Relaxed structures: Ag3W on amorphous Al2O3

The learned potential PET-MAD made the oxide and the electrode by melting and quenching. DFT then relaxed the atoms toward forces of 0.1 eV/Å.

A periodic stack of oxide and electrode (Ag54Al58O87W18), relaxed in r2SCAN:
217
Lattice="10.5 0 0 0 10.5 0 0 0 28.1928" pbc="T T T"
O 9.082 2.297 0.296
O 1.056 6.572 0.259
Al 1.789 2.922 0.36
O 6.632 6.604 0.49
O 9.118 8.253 0.452
Al 8.549 10.009 0.495
O 3.438 2.199 0.616
Al 4.893 1.135 0.743
O 9.276 5.777 0.675
O 1.055 1.208 1.206
O 0.448 3.863 1.165
Al 5.341 5.65 1.236
Al 7.796 7.527 1.398
O 2.721 9.112 1.44
O 3.711 6.222 1.538
O 7.139 9.127 1.575
Al 0.225 5.543 1.731
Al 9.311 2.108 2.049
O 8.744 0.412 2.065
O 5.86 1.003 2.231
O 7.986 3.184 2.643
O 6 4.907 2.652
Al 1.11 0.86 2.899
O 1.331 6.204 2.948
Al 7.078 10.28 2.883
O 7.677 6.834 3.034
Al 3.042 6.358 3.145
Al 2.44 9.263 3.073
Al 7.876 4.944 3.199
Al 6.572 2.275 3.258
O 9.653 5.257 3.346
O 0.664 9.672 3.406
O 0.065 2.15 3.451
O 2.749 0.486 3.567
O 3.069 7.924 3.999
O 3.537 4.993 4.103
O 7.396 1.008 4.224
O 6.252 9.165 4.19
O 5.33 2.915 4.273
Al 5.353 4.722 4.361
Al 0.347 5.985 4.437
Al 6.83 7.493 4.421
O 7.263 4.59 4.84
O 5.513 6.452 4.982
Al 0.368 2.873 5.095
Al 0.305 9.265 5.103
O 1.032 4.576 5.31
O 0.634 7.521 5.306
Al 2.77 0.717 5.36
O 1.822 2.108 5.641
Al 5.521 9.827 5.737
O 4.494 0.803 5.816
Al 8.086 1.081 5.849
O 9.277 2.542 5.815
Al 2.824 4.688 5.751
O 7.886 7.57 5.831
Al 2.622 8.022 5.794
O 1.924 9.691 5.805
O 9.41 10.056 5.836
Al 5.197 2.465 6.003
Al 8 3.758 6.216
O 4.336 3.963 6.347
O 4.403 8.559 6.285
O 3.072 6.381 6.392
O 6.889 2.391 6.526
Al 4.81 6.837 6.586
O 7.015 10.206 6.631
Al 8.317 9.027 6.804
O 8.533 4.995 7.261
Al 7.775 6.518 7.351
O 6.053 6.584 7.764
O 8.485 7.943 8.167
Ag 1.841 2.819 8.446
Ag 1.07 10.26 8.803
Ag 9.692 3.456 9.146
Ag 4.053 4.549 9.096
Ag 3.361 8.575 9.122
Ag 3.644 0.951 9.329
Ag 8.855 0.562 9.411
Ag 0.86 7.564 9.423
Ag 6.036 10.024 9.482
Ag 5.866 2.526 9.763
W 5.694 6.984 9.922
Ag 1.411 4.99 10.167
W 8.417 8.105 10.212
Ag 7.756 5.015 10.297
Ag 0.648 1.671 10.68
Ag 8.071 2.471 11.303
Ag 3.213 3.036 11.35
W 3.699 6.241 11.371
W 10.283 9.36 11.384
Ag 2.443 10.239 11.544
W 4.714 8.602 11.565
W 9.961 6.485 11.758
W 7.599 9.915 11.811
Ag 5.629 4.293 12.145
W 6.944 6.99 12.148
Ag 5.008 0.929 12.205
Ag 0.07 3.772 12.275
W 1.72 7.6 12.4
Ag 9.649 1.093 13.001
Ag 8.134 4.575 13.311
W 9.097 8.292 13.327
Ag 1.851 1.722 13.454
Ag 2.269 4.816 13.562
W 6.161 8.947 13.622
Ag 7.027 2.059 13.831
W 4.486 6.78 13.778
Ag 3.432 9.546 14.052
Ag 4.212 2.9 14.195
W 10.249 6.061 14.243
Ag 0.722 9.789 14.383
Ag 10.148 3.087 14.945
Ag 7.367 6.896 15.114
W 1.986 7.26 15.065
Ag 8.318 10.395 15.072
Ag 6.163 4.501 15.269
Ag 5.26 0.562 15.387
Ag 2.137 2.561 16.126
W 3.635 5.271 16.147
W 4.196 7.639 16.289
Ag 9.785 8.024 16.302
Ag 8.712 4.893 16.406
W 1.041 5.4 16.491
Ag 10.386 0.806 16.656
Ag 7.72 2.18 16.651
Ag 6.569 9.07 16.653
Ag 2.001 9.391 16.92
Ag 4.887 2.733 16.999
Ag 4.405 0.143 18.135
Ag 7.582 6.919 18.115
Ag 0.085 3.417 18.211
W 2.59 6.503 18.152
Ag 5.423 5.218 18.285
Ag 2.857 3.702 18.598
Ag 10.193 6.327 18.688
Ag 1.73 1.12 18.773
Ag 10.322 9.304 18.835
Ag 7.976 4.097 18.897
Ag 5.115 8.001 18.941
Ag 9.152 1.345 19.134
Ag 6.339 1.831 19.129
Ag 7.47 9.67 19.108
Ag 2.606 9.09 19.574
O 2.348 6.39 20.41
Al 6.794 5.916 20.564
O 9.957 7.576 20.845
O 5.296 5.012 21.253
O 6.991 7.527 21.349
O 6.507 2.101 21.374
Al 3.744 5.886 21.432
Al 0.915 6.817 21.471
O 7.753 4.881 21.757
Al 8.646 8.174 21.85
O 8.156 9.834 22.035
Al 6.324 3.7 22.074
Al 6.981 0.617 22.275
O 0.311 5.265 22.275
O 4.22 7.368 22.353
Al 5.774 8.183 22.503
O 5.505 9.951 22.69
Al 9.124 5.227 22.83
O 2.901 5.277 22.866
O 1.436 7.724 22.91
O 9.137 7.075 23.361
O 4.491 2.006 23.493
Al 1.392 4.833 23.648
O 7.276 1.611 23.69
Al 2.938 6.98 23.747
O 6.08 4.078 23.812
Al 4.465 0.251 23.89
O 6.498 7.364 23.896
O 9.261 3.917 23.955
Al 5.919 5.714 24.428
Al 0.116 7.471 24.438
O 2.748 0.595 24.484
O 1.615 3.264 24.472
Al 3.138 2.369 24.601
Al 8.45 2.525 24.578
Al 5.823 2.353 24.793
O 1.381 6.214 24.8
O 3.355 8.552 24.809
O 4.306 6.205 24.934
O 0.384 9.263 24.937
O 9.787 1.499 25.212
O 5.454 0.504 25.325
Al 2.067 9.694 25.256
Al 7.615 7.713 25.363
O 7.985 9.48 25.442
Al 9.528 10.249 25.683
Al 0.396 2.856 25.755
O 4.273 2.956 25.819
O 7.052 5.962 25.786
O 7.254 2.656 25.877
Al 4.456 7.631 25.91
O 9.465 7.269 26.008
O 6.002 8.315 26.32
O 10.209 4.164 26.592
Al 6.279 10.06 26.553
O 1.348 2.028 27.007
O 2.133 9.882 27.033
Al 6.768 5.389 27.368
O 3.517 7.498 27.389
O 9.934 10.309 27.429
O 7.391 0.418 27.641
Al 7.431 2.307 27.619
Al 4.268 3.37 27.552
Al 9.986 7.021 27.69
Al 0.974 0.489 27.8
O 2.679 4.35 27.833
O 5.109 4.934 27.818
O 7.683 4.102 27.936
O 4.801 10.16 27.942
O 5.728 2.388 28.073
Al 9.442 4.044 28.114
Al 3.378 9.148 28.088
Al 2.72 6.083 28.16

A periodic stack of oxide and electrode (Ag54Al58O87W18), relaxed in r2SCAN:
217
Lattice="10.5 0 0 0 10.5 0 0 0 28.0549" pbc="T T T"
O 9.849 0.797 0.106
O 7.139 2.404 0.317
O 2.439 1.767 0.359
O 6.841 7.488 0.538
O 2.208 9.788 0.677
Al 8.223 1.098 0.88
Al 2.159 7.878 0.891
Al 0.314 9.907 0.942
O 5.111 3.558 1.11
Al 6.901 4.125 1.13
O 4.067 7.914 1.087
O 0.249 3.156 1.155
Al 1.417 4.684 1.335
O 0.522 8.273 1.732
Al 2.405 0.772 1.775
O 2.176 6.328 1.81
O 10.341 5.354 2.012
O 6.482 5.562 2.255
Al 7.167 7.173 2.317
Al 9.671 3.764 2.386
O 0.811 0.453 2.457
O 8.543 0.69 2.51
O 7.939 3.711 2.484
O 2.594 4.08 2.527
Al 4.121 3.279 2.552
Al 0.02 6.931 2.766
Al 4.383 8.019 2.833
O 3.676 1.513 2.858
O 8.758 7.292 3.112
O 6.109 8.386 3.089
Al 9.946 0.998 3.466
Al 2.55 5.595 3.582
O 3.647 9.396 3.708
O 10.034 2.763 3.799
Al 6.789 4.532 3.83
O 4.031 6.618 3.873
O 5.054 3.825 3.959
O 1.132 6.563 4.125
Al 4.226 0.551 4.218
O 5.974 0.426 4.609
Al 6.371 9.185 4.699
O 9.207 5.233 4.82
O 6.786 6.165 4.769
Al 8.5 6.855 4.927
O 7.443 3.273 5.005
O 2.526 4.407 5.006
O 9.891 0.272 5.074
Al 9.197 3.574 5.175
Al 5.141 6.554 5.35
O 7.856 8.667 5.353
Al 3.388 9.01 5.572
Al 6.641 1.844 5.656
Al 4.111 3.874 5.75
O 5.081 8.342 5.667
O 3.396 0.297 5.779
O 9.922 7.608 5.827
Al 1.004 6.847 5.899
Al 9.418 9.27 5.973
O 5.026 2.337 6.174
O 2.2 8.043 6.217
O 10.351 2.861 6.39
Al 1.423 3.893 6.365
O 4.721 5.332 6.446
Al 9.649 1.182 6.719
O 7.903 1.335 6.706
O 2.781 2.955 6.987
O 0.979 5.455 6.952
Al 3.758 1.456 7.17
O 9.861 10.084 7.464
Ag 6.633 6.89 8.39
Ag 5.321 10.172 8.671
Ag 7.716 1.685 9.131
Ag 8.004 9.306 9.142
Ag 1.128 6.071 9.192
Ag 9.536 4.034 9.281
Ag 0.438 8.99 9.303
Ag 2.728 0.414 9.445
Ag 2.508 3.599 9.498
Ag 6.747 4.349 9.527
Ag 4.283 5.872 9.731
Ag 4.932 2.102 9.75
Ag 10.495 1.52 9.971
Ag 8.884 6.717 10.093
Ag 5.788 8.304 10.555
W 2.83 8.149 10.829
Ag 6.857 0.377 11.502
Ag 8.089 2.811 11.663
Ag 4.904 3.862 11.748
W 0.705 7.223 11.664
Ag 9.143 9.392 11.688
W 1.343 10.133 11.782
W 2.204 2.227 11.896
W 10.475 4.434 11.868
W 2.33 5.206 11.94
Ag 4.217 10.377 11.856
Ag 7.306 5.442 12.106
Ag 4.877 6.67 12.515
W 10.423 1.738 12.848
Ag 6.871 8.472 13.156
W 2.691 8.097 13.365
W 9.261 6.926 13.48
Ag 4.435 1.96 13.756
W 0.253 8.994 14.022
W 2.196 0.258 14.076
Ag 8.355 0.263 14.124
W 1.708 3.288 14.11
Ag 6.753 3.329 14.076
W 9.365 4.411 14.219
W 1.13 6.031 14.187
Ag 4.158 4.752 14.303
Ag 4.796 9.787 14.592
Ag 6.907 6.05 14.915
W 0.463 1.44 15.401
Ag 4.52 7.297 15.532
Ag 7.399 8.702 15.878
W 9.721 6.89 15.971
Ag 5.953 1.242 16.076
Ag 8.434 2.308 16.065
Ag 3.23 2.465 16.25
Ag 1.936 8.295 16.238
W 0.332 4.133 16.277
Ag 2.87 5.35 16.628
Ag 5.795 4.102 16.692
Ag 9.937 9.676 16.788
W 8.599 4.934 17.033
Ag 4.825 9.606 17.553
Ag 6.109 6.995 17.803
Ag 2.353 0.448 17.991
Ag 7.529 10.35 18.112
Ag 10.204 1.563 18.215
Ag 0.75 6.249 18.246
Ag 4.737 1.905 18.507
Ag 2.024 3.361 18.602
Ag 3.375 7.466 18.59
Ag 8.727 7.669 18.635
Ag 7.515 2.572 18.715
Ag 4.494 4.842 19.005
Ag 0.928 8.851 19.066
Ag 9.821 4.135 19.361
Ag 7.257 5.175 19.502
Ag 2.208 5.675 20.433
Al 3.338 0.466 20.792
O 4.722 1.746 20.964
O 7.889 8.403 20.971
O 7.572 0.805 21.136
O 2.112 9.761 21.087
O 10.001 0.621 21.466
Al 8.918 2.04 21.531
O 10.112 3.358 21.471
O 4.701 4.409 21.499
O 2.351 1.955 21.554
Al 8.658 9.828 21.65
O 4.754 9.93 21.67
Al 5.939 0.781 21.783
Al 3.828 2.962 21.903
Al 7.438 7.132 22.027
O 5.595 7.144 22.149
Al 0.768 10.072 22.083
Al 1.138 3.067 22.215
O 7.346 5.275 22.409
O 10.13 8.774 22.408
O 2.268 4.404 22.535
Al 5.557 5.423 22.532
Al 4.681 8.551 22.721
O 8.396 2.514 23.243
O 6.109 1.374 23.41
O 8.238 10.074 23.399
Al 8.266 4.263 23.592
O 3.994 2.871 23.733
O 8.011 7.444 23.67
O 3.249 8.515 23.814
O 1.141 10.461 23.825
O 0.78 2.701 23.945
Al 3.296 4.469 23.97
Al 9.299 8.664 24.003
O 4.848 5.352 24.194
O 5.625 8.906 24.209
Al 7.766 1.06 24.271
O 9.669 4.93 24.443
Al 1.763 9.008 24.619
Al 5.124 1.915 24.815
Al 0.484 1.236 24.873
O 0.309 8.07 24.934
Al 0.592 4.109 24.982
Al 6.958 8.066 24.952
O 7.369 4.345 25.162
O 2.167 4.959 25.246
Al 4.207 9.364 25.253
O 4.053 0.641 25.409
O 9.345 0.818 25.384
O 6.635 1.062 25.725
O 8.32 8.869 25.725
Al 5.747 5.028 25.777
O 6.598 6.712 26.051
O 2.595 9.392 26.125
O 5.133 3.315 26.206
Al 8.841 4.62 26.238
O 1.463 1.478 26.288
O 10.274 3.558 26.482
Al 0.161 7.568 26.631
O 5.266 8.928 26.712
O 9.393 6.347 26.796
Al 9.046 10.194 26.803
Al 2.684 5.58 26.88
Al 2.916 0.574 26.995
O 4.415 6 26.977
Al 6.087 10.492 27.029
O 1.73 7.043 27.317
Al 7.773 6.651 27.386
O 10.25 9.028 27.467
Al 0.965 2.625 27.673
O 7.601 4.904 27.709
O 4.766 0.866 27.825
Al 5.421 2.498 27.782
O 1.986 4.289 27.774
Al 5.155 7.488 27.774
O 7.576 10.277 27.902

A periodic stack of oxide and electrode (Ag54Al58O87W18), relaxed in r2SCAN:
217
Lattice="10.5 0 0 0 10.5 0 0 0 28.5623" pbc="T T T"
O 8.568 8.718 0.1
O 6.318 0.398 0.338
O 0.844 0.984 0.313
O 5.963 7.755 0.433
O 8.51 2.255 0.5
Al 6.688 6.181 0.548
Al 9.665 7.469 0.729
Al 6.882 9.215 0.662
Al 10.026 1.74 1.179
Al 2.345 1.687 1.3
O 5.223 5.306 1.336
Al 3.666 6.302 1.303
O 8.239 6.586 1.527
Al 2.188 9.015 1.504
Al 7.326 1.236 1.73
O 0.676 7.949 1.706
O 3.336 3.039 1.99
O 6.232 2.495 2.221
O 3.443 7.904 2.226
O 2.512 0.127 2.252
Al 5.014 3.687 2.29
O 2.368 5.493 2.292
O 7.147 9.885 2.343
O 0.817 2.378 2.354
O 9.095 1.089 2.575
Al 1.246 6.696 2.951
Al 8.456 6.279 3.203
O 10.2 5.944 3.279
Al 2.592 3.882 3.407
Al 10.353 1.585 3.699
O 4.332 4.443 3.798
O 8.046 4.719 3.9
Al 7.047 9.198 3.934
Al 2.532 0.502 3.993
O 8.251 7.783 4.128
Al 3.781 8.037 4.063
O 5.642 8.153 4.207
O 1.902 7.62 4.299
O 2.875 2.18 4.406
O 0.815 0.303 4.501
Al 10.069 4.646 4.505
O 1.402 4.571 4.638
O 3.546 9.747 4.668
O 9.937 2.875 4.759
O 7.08 10.444 5.257
Al 4.554 5.063 5.416
O 4.041 6.783 5.426
O 5.588 2.659 5.572
Al 7.618 4.588 5.632
Al 8.819 7.425 5.818
Al 3.899 2.39 5.884
O 6.188 5.594 5.917
O 9.14 5.653 5.87
Al 5.694 7.416 5.901
Al 1.426 7.636 6.025
O 10.254 8.39 5.988
Al 6.87 1.649 6.134
Al 0.392 10.074 6.134
O 8.044 3.021 6.413
O 3.439 4.066 6.385
Al 1.724 4.582 6.452
Al 3.599 9.884 6.494
Al 9.793 2.5 6.553
O 7.339 8.017 6.578
O 1.943 9.24 6.683
O 9.88 0.792 6.758
O 5.048 8.914 6.835
O 3.571 1.036 6.872
O 1.519 6.218 6.937
Al 6.692 9.667 6.939
O 0.564 3.5 7.136
O 6.74 0.744 7.626
Ag 4.688 7.57 9.328
Ag 7.478 6.902 9.351
Ag 1.86 8.259 9.371
Ag 5.973 1.988 9.495
Ag 10.28 6.224 9.463
Ag 3.213 2.616 9.635
Ag 0.487 3.387 9.595
Ag 2.604 5.485 9.55
Ag 8.913 1.326 9.689
Ag 8.159 4.155 9.672
Ag 5.427 4.797 9.663
Ag 9.45 8.97 9.792
Ag 1.117 0.446 10.038
Ag 6.684 9.527 10.197
Ag 3.853 10.146 10.249
Ag 6.045 7.082 11.777
Ag 3.335 7.325 11.762
Ag 7.126 1.236 11.853
Ag 9.387 3.174 11.943
Ag 3.771 4.473 11.899
Ag 8.712 6.292 11.853
Ag 0.805 8.483 11.877
Ag 4.471 1.744 11.987
Ag 1.645 2.333 12.05
Ag 0.98 5.558 12.032
Ag 9.688 0.221 12.294
Ag 6.65 4.267 12.468
W 3.48 10.024 13.246
Ag 7.243 9.311 13.251
Ag 9.674 7.686 14.081
Ag 1.959 4.278 14.232
Ag 9.289 4.794 14.211
W 4.361 5.875 14.233
Ag 7.592 2.163 14.298
Ag 10.474 2.225 14.337
W 2.176 7.367 14.305
W 1.173 9.822 14.308
W 4.68 3.16 14.386
W 6.949 6.629 14.375
W 2.622 1.482 14.639
W 5.308 0.509 14.774
W 4.956 8.319 14.923
Ag 9.066 10.463 15.166
W 6.745 4.403 15.573
Ag 0.46 5.803 16.139
W 7.635 8.313 16.137
W 2.913 9.498 16.108
Ag 9.149 3.121 16.616
W 4.35 4.21 16.604
W 3.199 6.67 16.553
Ag 0.094 8.485 16.602
Ag 0.721 0.812 16.801
Ag 7.125 0.923 16.833
W 4.011 1.362 16.776
Ag 1.725 3.35 16.847
W 8.257 6.003 16.951
W 5.757 6.534 17.054
W 5.306 9.135 17.234
Ag 6.587 3.683 18.389
Ag 2.024 8.116 18.613
Ag 1.584 5.296 18.786
Ag 7.726 9.295 18.923
Ag 2.913 0.185 19.043
Ag 8.594 1.634 19.043
Ag 9.844 7.125 19.02
Ag 10.426 9.977 19.026
Ag 5.645 0.998 19.149
Ag 3.735 3.189 19.185
Ag 9.345 4.365 19.189
Ag 0.895 2.271 19.254
Ag 4.176 6.444 19.373
Ag 7.146 6.347 19.54
Al 8.648 10.061 21.348
O 10.378 9.142 21.546
O 3.253 6.97 21.589
Al 8.365 2.276 21.749
O 3.974 4.125 21.737
O 7.311 0.751 21.836
O 9.665 0.994 21.843
O 6.912 6.256 21.824
O 2.612 10.125 21.783
O 4.779 1.537 21.913
O 7.05 3.516 21.921
O 1.52 1.969 21.955
O 5.297 9.023 21.994
Al 0.734 0.141 22.101
Al 3.51 8.592 22.18
Al 3.094 1.284 22.314
Al 5.361 3.242 22.276
O 9.428 3.621 22.336
Al 5.816 0.183 22.472
Al 3.109 5.448 22.462
Al 6.578 7.811 22.493
O 8.107 8.737 22.541
Al 8.03 5.017 22.619
Al 9.719 7.954 22.645
O 9.472 6.214 22.71
Al 0.601 3.274 22.777
O 1.415 4.905 22.942
O 0.892 10.336 23.841
Al 0.29 5.956 23.891
O 0.464 7.722 23.929
O 3.24 8.368 23.922
O 3.121 1.462 24.078
O 5.382 3.167 24.064
O 3.81 5.669 24.103
O 5.589 0.252 24.197
O 6.078 7.648 24.201
O 7.652 5.148 24.349
O 0.591 2.698 24.451
Al 1.65 8.809 24.746
Al 1.571 1.098 24.892
Al 4.66 1.742 24.95
Al 4.397 7.244 24.854
Al 4.755 4.488 25.096
Al 6.986 6.458 25.228
O 0.115 5.358 25.56
Al 5.666 9.806 25.74
O 5.44 5.892 25.924
O 2.14 10.098 25.926
O 3.906 3.215 25.979
Al 0.355 3.511 26.035
O 1.998 7.418 26.108
O 8.374 7.104 26.196
O 4.534 8.464 26.237
O 4.893 0.753 26.439
O 7.211 9.573 26.397
O 1.332 1.868 26.558
Al 9.155 5.593 26.847
Al 8.678 8.845 26.834
O 10.225 9.606 26.798
O 9.29 3.721 26.857
Al 2.723 2.854 27.164
O 1.671 4.283 27.213
Al 1.479 6.078 27.201
Al 3.115 8.231 27.241
Al 1.132 10.463 27.372
O 6.229 2.884 27.606
Al 7.83 3.388 27.86
Al 5.285 1.501 27.962
O 7.672 5.197 27.989
O 10.357 6.399 28.018
O 2.935 6.682 28.284
O 3.472 1.835 28.402
O 2.325 9.348 28.364

A periodic stack of oxide and electrode (Ag54Al58O87W18), relaxed in r2SCAN:
217
Lattice="10.5 0 0 0 10.5 0 0 0 28.0171" pbc="T T T"
O 7.901 3.34 0.046
O 8.17 0.672 0.367
Al 4.829 5.352 0.433
Al 7.603 7.197 0.43
O 5.256 3.574 0.637
O 5.852 6.729 0.609
O 3.117 5.471 0.871
O 4.559 0.889 1.033
O 3.701 8.698 1.017
Al 2 7.739 1.106
O 0.538 6.486 1.201
O 6.986 8.829 1.316
Al 2.819 10.305 1.277
Al 0.76 2.244 1.384
Al 6.855 3.451 1.508
O 1.593 3.662 1.849
Al 5.284 8.268 1.792
O 1.311 9.3 1.755
Al 8.498 0.963 2.022
O 2.137 1.275 2.016
O 8.368 6.966 2.118
O 6.951 1.826 2.388
O 9.854 2.03 2.436
Al 2.083 5.281 2.44
Al 5.372 0.987 2.602
O 6.7 4.753 2.599
O 9.157 9.981 2.575
Al 10.009 6.487 2.653
O 2.496 7.016 2.711
Al 8.139 8.609 2.794
O 5.308 9.786 3.013
Al 2.747 2.694 3.088
O 5.146 7.217 3.305
Al 0.477 9.39 3.406
O 3.311 4.387 3.458
O 0.531 5.402 3.601
O 4.342 1.945 3.652
O 9.898 7.928 3.747
Al 6.411 5.988 3.79
Al 10.354 1.831 4.144
Al 3.281 7.629 4.189
O 1.509 2.385 4.321
O 2.058 9.022 4.3
O 7.377 8.546 4.424
O 10.475 0.141 4.611
Al 5.772 9.354 4.694
O 7.878 6.022 4.949
O 8.965 2.458 5.019
Al 3.882 4.817 5.082
O 5.573 5.261 5.228
O 6.102 0.519 5.298
Al 1.001 5.556 5.318
O 2.739 6.192 5.285
Al 8.881 7.553 5.297
O 4.23 8.751 5.405
Al 4.749 1.925 5.46
Al 2.704 9.759 5.796
Al 7.521 1.551 5.851
O 6.339 2.878 5.877
Al 7.145 4.538 5.937
O 3.24 0.93 6.016
O 3.603 3.33 5.96
O 10.436 6.721 6.048
Al 2.004 2.452 6.062
O 0.836 4.036 6.203
Al 10.117 0.024 6.409
O 9.305 8.844 6.487
Al 9.794 3.065 6.618
O 0.498 1.665 6.725
O 1.243 9.485 6.834
O 8.613 0.869 6.993
O 8.472 4.144 7.012
Al 0.227 8.02 7.25
Ag 10.314 5.349 8.6
Ag 3.921 1.319 8.779
Ag 1.608 3.198 9.063
Ag 1.075 0.282 9.279
Ag 6.151 8.213 9.284
Ag 6.622 5.503 9.513
Ag 3.832 6.473 9.533
Ag 8.867 7.599 9.5
Ag 1.127 7.772 9.619
Ag 8.391 10.478 9.579
Ag 3.441 9.261 9.78
Ag 4.388 3.784 9.984
Ag 7.072 2.641 10.125
Ag 5.706 0.078 10.59
Ag 9.893 2.273 10.648
Ag 1.556 5.336 10.814
Ag 8.966 5.126 10.97
Ag 2.6 1.758 11.153
Ag 0.207 10.238 11.846
Ag 4.773 7.745 11.877
W 7.571 8.323 11.894
Ag 10.405 7.503 12.132
Ag 6.101 5.226 12.294
W 7.899 0.406 12.426
Ag 5.286 2.179 12.366
Ag 3.325 4.277 12.636
Ag 3.12 9.939 12.677
Ag 8.047 3.239 12.784
Ag 0.337 3.857 12.847
Ag 2.416 6.996 13.054
W 5.871 9.967 13.62
Ag 8.814 5.922 13.675
Ag 2.115 1.915 13.814
W 8.768 8.902 14.017
W 6.543 7.48 14.15
W 9.73 1.192 14.162
W 1.023 9.906 14.634
W 6.897 1.575 14.759
Ag 4.446 3.004 14.894
Ag 4.246 5.759 14.89
Ag 6.749 4.61 15.041
Ag 3.842 8.406 15.094
Ag 0.546 7.136 15.164
Ag 9.536 3.8 15.308
Ag 1.804 4.372 15.279
Ag 3.82 0.518 15.678
W 6.645 9.619 16.028
W 0.754 1.352 16.194
W 8.435 7.148 16.414
W 9.608 9.542 16.394
W 8.594 1.373 16.593
W 5.994 7.018 16.882
Ag 2.616 6.705 17.067
Ag 1.998 9.474 17.217
Ag 5.051 4.198 17.273
Ag 5.725 1.514 17.444
Ag 0.043 5.408 17.35
Ag 7.934 4.143 17.502
W 4.86 9.016 17.873
Ag 2.427 3.919 18.1
W 7.746 9.071 18.346
Ag 3.058 1.222 18.46
Ag 10.384 2.905 18.47
Ag 0.072 7.89 18.51
Ag 10.203 0.152 18.863
W 8.063 6.62 18.978
Ag 7.823 1.899 19.242
Ag 4.155 5.926 19.185
Ag 2.741 8.256 19.517
Ag 6.347 4.42 19.695
W 6.097 7.824 19.83
Ag 5.728 0.192 19.899
O 9.219 5.959 20.573
O 0.087 0.664 21.062
Al 10.257 7.417 21.147
O 2.955 0.599 21.173
O 1.331 8.459 21.482
Al 1.453 10.249 21.518
O 7.852 1.604 21.602
Al 9.013 4.739 21.789
Al 9.549 1.691 21.93
O 10.229 3.415 21.901
Al 3.573 1.96 21.999
O 5.043 3.005 21.953
O 6.133 7.882 21.957
O 0.86 6.119 22.168
O 9.19 8.326 22.175
O 2.68 3.491 22.273
Al 6.717 2.648 22.352
O 7.501 4.179 22.454
Al 1.178 4.341 22.485
O 3.445 6.095 22.724
Al 2.162 7.377 22.702
Al 4.215 4.459 22.826
Al 7.639 8.362 22.861
O 3.613 8.527 22.919
Al 4.883 7.217 23.148
O 9.161 5.59 23.331
O 1.563 10.459 23.326
O 5.657 5.525 23.384
O 4.008 1.13 23.606
O 9.441 1.08 23.664
Al 3.257 10.036 23.69
Al 7.446 5.488 23.84
O 6.596 1.971 24.03
O 7.121 9.616 24.082
O 0.986 4.618 24.214
Al 0.055 6.209 24.208
O 7.517 7.232 24.222
Al 7.809 0.706 24.374
O 1.27 7.576 24.352
Al 0.449 0.669 24.463
O 4.397 3.807 24.544
Al 4.955 2.154 24.708
O 5.124 7.249 25.048
O 1.125 2.105 25.315
Al 5.187 5.37 25.273
Al 6.633 8.247 25.435
O 3.215 9.466 25.371
Al 0.428 3.757 25.618
O 6.964 4.953 25.57
O 9.846 6.005 25.794
Al 1.609 8.642 25.794
O 0.669 10.18 25.899
O 9.276 3.306 26.02
O 8.119 0.698 26.084
O 4.779 1.457 26.323
O 5.81 9.552 26.615
Al 4.209 10.217 26.625
Al 8.34 4.689 26.692
Al 1.478 1.206 26.832
O 4.229 5.125 26.759
O 7.819 8.245 26.911
O 1.034 4.71 27.026
Al 8.809 1.958 27.223
O 1.418 7.647 27.259
Al 0.076 6.27 27.419
Al 7.43 9.948 27.354
O 2.691 0.117 27.532
O 2.74 2.719 27.479
Al 2.669 4.483 27.475
O 0.11 1.762 27.841
Al 4.369 2.211 27.898
O 8.744 5.902 27.913
